Relaxed crystal structures

MnIr (P-6m2), relaxed in r2SCAN:
{"group": "P-6m2", "cell": {"a": 2.761, "c": 4.22}, "sites": [["Mn", "1a", 0, 0, 0], ["Ir", "1d", "1/3", "2/3", 0.5]]}
